Relaxed surfaces of ErWB4 (Cmmm)

Miller indices refer to the conventional cell with roughly a = 7.3 Å, b = 9.5 Å, c = 3.6 Å. A slab's termination, or an adsorbate's site, needn't be the most stable one. Unless it was free, the lattice is the bulk crystal's, which may come from another functional.

A (010) slab (24 B, 6 Er and 6 W atoms), relaxed in r2SCAN:
36
Lattice="3.598 0 0 0 7.3677 0 0 0 28.5154" pbc="T T F"
Er 0 0 7.682
B 1.799 1.896 8.162
B 1.799 5.471 8.162
B 1.799 3.684 8.577
W 0 2.43 9.41
W 0 4.937 9.41
B 1.799 0.881 9.613
B 1.799 6.487 9.613
B 1.799 3.684 10.4
B 1.799 2.049 11.042
B 1.799 5.319 11.042
Er 0 0 11.434
Er 0 3.684 12.343
B 1.799 1.67 12.767
B 1.799 5.698 12.767
B 1.799 0 13.384
W 0 1.252 14.258
B 1.799 2.78 14.258
B 1.799 4.587 14.258
W 0 6.116 14.258
B 1.799 0 15.132
B 1.799 1.67 15.748
B 1.799 5.698 15.748
Er 0 3.684 16.172
Er 0 0 17.081
B 1.799 2.049 17.474
B 1.799 5.319 17.474
B 1.799 3.684 18.115
B 1.799 0.881 18.902
B 1.799 6.487 18.902
W 0 2.43 19.105
W 0 4.937 19.105
B 1.799 3.684 19.939
B 1.799 1.896 20.353
B 1.799 5.471 20.353
Er 0 0 20.834

A (131) slab (40 B, 10 Er and 10 W atoms), relaxed in r2SCAN:
60
Lattice="6.9864 0 0 -2.0319 7.9435 0 0 0 25.4304" pbc="T T F"
B 5.126 0.693 7.847
B 0.46 4.422 7.803
B 3.861 1.811 7.853
W 5.815 2.818 7.953
Er 0.699 7.098 7.999
B 4.985 6.526 8.179
Er 3.217 4.342 8.415
B -1.133 5.068 8.406
B 1.01 2.912 8.528
B 2.326 1.678 8.638
B 3.42 7.115 8.623
W 0.202 0.765 8.705
B 5.415 3.772 9.946
B -0.276 2.582 10.006
W 0.562 4.745 10.014
B 2.345 6.413 9.991
B 1.902 0.486 10.208
Er 4.525 1.155 10.333
B 0.756 6.998 10.724
W 1.906 2.71 10.755
Er 5.035 6.36 10.761
B 0.179 1.13 10.942
B 2.761 4.95 10.914
B 4.049 3.75 11.022
B 0.29 5.835 12.14
B 1.577 4.625 12.165
B 6.213 0.529 12.323
W 2.449 6.827 12.338
B 3.626 2.593 12.412
Er -0.666 3.238 12.49
Er 1.914 0.498 12.941
B 4.609 1.143 13.018
B 2.022 3.207 13.107
W 3.754 4.853 13.092
B -1.073 5.845 13.29
B 4.626 7.055 13.265
B 2.154 7.93 14.408
B 1.07 2.606 14.489
B 3.442 6.73 14.516
W 6.329 1.026 14.675
B 5.447 4.682 14.706
Er 1.168 5.32 14.669
Er 3.71 2.582 15.097
B -0.654 3.25 15.222
B 1.525 1.154 15.424
B 3.858 5.266 15.44
W -1.346 6.934 15.417
B 0.788 7.908 15.484
W 1.047 2.971 16.725
B 5.909 2.058 16.793
B 2.783 4.565 16.808
B 0.238 0.824 16.903
B 0.349 6.612 17.024
Er 2.986 7.338 17.016
B 1.218 5.153 17.251
Er 5.503 4.582 17.431
W 2.42 0.918 17.478
B 4.374 1.925 17.578
B 3.109 3.044 17.583
B -1.244 7.258 17.628

A (221) slab (40 B, 10 Er and 10 W atoms), relaxed in r2SCAN:
60
Lattice="5.9886 0 0 1.4565 9.248 0 0 0 25.4356" pbc="T T F"
B 2.124 5.558 7.765
B 3.072 1.128 7.92
B 1.383 1.151 7.898
W 2.227 3.22 8.044
Er 3.695 7.699 7.965
B 5.194 5.582 8.133
Er 5.225 2.595 8.44
B 6.709 4.847 8.433
B 3.685 4.922 8.355
W 6.667 7.133 8.527
B 0.184 0.087 8.649
B 4.254 0.039 8.678
B 1.247 3.696 9.958
B 3.176 3.659 9.961
W 2.235 5.771 10.046
B 2.163 8.205 10.001
B 5.243 8.113 10.145
Er 2.248 1.127 10.341
Er 5.231 5.354 10.739
B 3.655 7.608 10.73
W 5.218 0.616 10.79
B 6.758 7.501 10.82
B 4.285 2.779 11.049
B 6.121 2.82 10.996
B 3.167 6.464 12.134
B 1.298 6.447 12.163
B 0.682 1.753 12.308
W 2.225 8.619 12.325
B 3.801 1.642 12.421
Er 2.23 3.905 12.528
Er 5.216 8.143 12.908
B 2.188 1.157 13.014
B 5.306 1.046 13.128
W 5.221 3.429 13.11
B 4.278 5.584 13.301
B 6.147 5.601 13.272
B 1.704 0.021 14.386
B 7.313 9.228 14.44
W 0.771 2.184 14.646
B 6.675 4.547 14.616
B 3.79 4.44 14.706
Er 2.215 6.694 14.697
Er 3.74 1.672 15.094
B 2.202 3.934 15.291
B 5.282 3.842 15.434
W 5.21 6.276 15.389
B 4.269 8.389 15.475
B 6.198 8.351 15.478
B 5.804 2.713 16.787
B 1.735 2.76 16.758
W 0.778 4.915 16.908
Er 0.764 0.205 16.995
B 6.725 7.201 17.003
B 3.76 7.125 17.08
B 2.251 6.466 17.303
W 5.218 8.827 17.392
B 4.606 1.649 17.538
B 2.916 1.671 17.515
Er 3.75 4.349 17.47
B 5.321 6.489 17.671

A (110) slab (16 B, 4 Er and 4 W atoms), relaxed in r2SCAN:
24
Lattice="3.598 0 0 0 5.9886 0 0 0 25.5441" pbc="T T F"
B 1.799 0.057 7.77
B 1.799 1.749 7.81
Er 0 3.719 8.164
W 0 0.781 8.782
B 1.799 5.275 9.314
B 1.799 2.207 9.556
B 1.799 3.791 10.252
B 1.799 0.689 10.439
W 0 5.228 10.834
Er 0 2.238 11.608
B 1.799 0.158 12.098
B 1.799 4.29 12.06
B 1.799 1.299 13.446
B 1.799 3.155 13.485
Er 0 5.207 13.936
W 0 2.217 14.71
B 1.799 0.768 15.105
B 1.799 3.654 15.292
B 1.799 5.238 15.988
B 1.799 2.17 16.231
W 0 0.675 16.762
Er 0 3.726 17.38
B 1.799 5.696 17.734
B 1.799 1.4 17.774

A (021) slab (32 B, 8 Er and 8 W atoms), relaxed in r2SCAN with the first 17 atoms held:
48
Lattice="6.9864 0 0 -3.1015 6.2602 0 0 0 26.4799" pbc="T T F"
B 6.65 0.209 11.312
B 0.959 1.358 11.689
B 3.094 4.798 11.689
W 4.474 0.087 12.214
W 5.793 2.213 12.214
B 2.322 0.942 12.739
B 4.072 3.762 12.739
B 3.617 2.091 13.116
Er 1.371 3.485 13.364
B -1.317 4.082 13.645
B -0.358 5.628 13.645
Er -3.045 6.225 13.927
B 4.797 1.359 14.174
B -0.894 2.508 14.551
B 1.241 5.948 14.551
W 2.621 1.237 15.076
W 3.94 3.363 15.076
Er 4.985 1.242 7.805
B 2.449 1.818 8.189
B 3.343 3.258 8.189
Er 0.724 3.886 8.33
B -1.653 5.361 8.564
B 2.757 0.192 8.774
B 4.936 3.705 8.774
W 0.702 1.061 9.343
W 3.246 5.16 9.343
B -1.033 2.619 9.84
B 1.08 6.023 9.84
B 5.468 0.942 10.239
Er 3.226 2.334 10.6
B 0.527 2.94 10.791
B 1.484 4.483 10.791
Er -1.175 5.065 11.116
B 0.482 2.084 15.583
B 2.231 4.904 15.583
B 1.766 3.24 15.989
Er -0.493 4.642 16.11
B 0.933 0.444 16.468
B 3.901 5.227 16.468
Er 5.208 1.104 16.775
B 3.026 2.457 17.12
B 2.56 0.747 17.408
B 4.352 3.635 17.408
W 0.846 2.28 17.83
W 2.217 4.49 17.83
B -1.108 3.194 18.123
B 0.531 5.835 18.123
B 0.148 4.244 18.484
